Crystal record: Mg2MoN2I (P-6m2)

This crystal was built from Mg2MoN2Cl (P-6m2; itself a randomly generated crystal) by replacing Cl by I.

Method
PBEsol: plane-wave DFT (Quantum ESPRESSO), gave the structure
PET-MAD-S 1.6: machine-learned potential, relaxed for itself
revPBE: plane-wave DFT (VASP), relaxed for itself

Computing times, on virtual CPUs of a shared server
Method | k-points | One run
PBEsol (Quantum ESPRESSO) | 15×15×4 | 1.7 min on 6 CPUs
revPBE (VASP) | 15×15×4 | not given
rSCAN (VASP) | 15×15×4 | not given
PET-MAD-S 1.6 | n/a | under 1 s on 1 CPU
One run is the wall time to compute the 6-atom cell from scratch, at fixed geometry with those k-points, plus any analysis of its bands, orbitals and charges, which differs between methods.

A machine-learned potential finds that this structure, once disturbed, distorts and gains at least 320 meV per atom. The density of states is a broadened average over interpolated bands, and can be 20% or more from the value at the Fermi level itself. The formation energy's elemental references include the I2 molecule.

Properties
Formation energy (eV/atom): PBEsol gives −0.417, PET-MAD-S 1.6 gives −0.368
Volume per atom (Å³): PBEsol gives 15.30, PET-MAD-S 1.6 gives 15.03, revPBE gives 16.14
Density of states at E_F (states/eV per atom): PBEsol gives 0.45, revPBE gives 0.47

It has no band gap in PBEsol. Local-orbital LDA in the program CP2K has no result, as its relaxation didn't settle in 14 steps.

Stability
At 0 K, PET-MAD-S 1.6 finds it unstable, with imaginary vibration at the zone centre (down to 44i cm⁻¹).

Structure
The crystal is hexagonal (P-6m2). Its primitive cell in fractional coordinates:
a, b, c = 3.064, 3.064, 11.294 Å; α, β, γ = 90°, 90°, 120°
N 0.3333 0.6667 0.6129
N 0.3333 0.6667 0.3871
Mg 0 0 0.7234
Mg 0 0 0.2766
I 0 0 0
Mo 0.6667 0.3333 0.5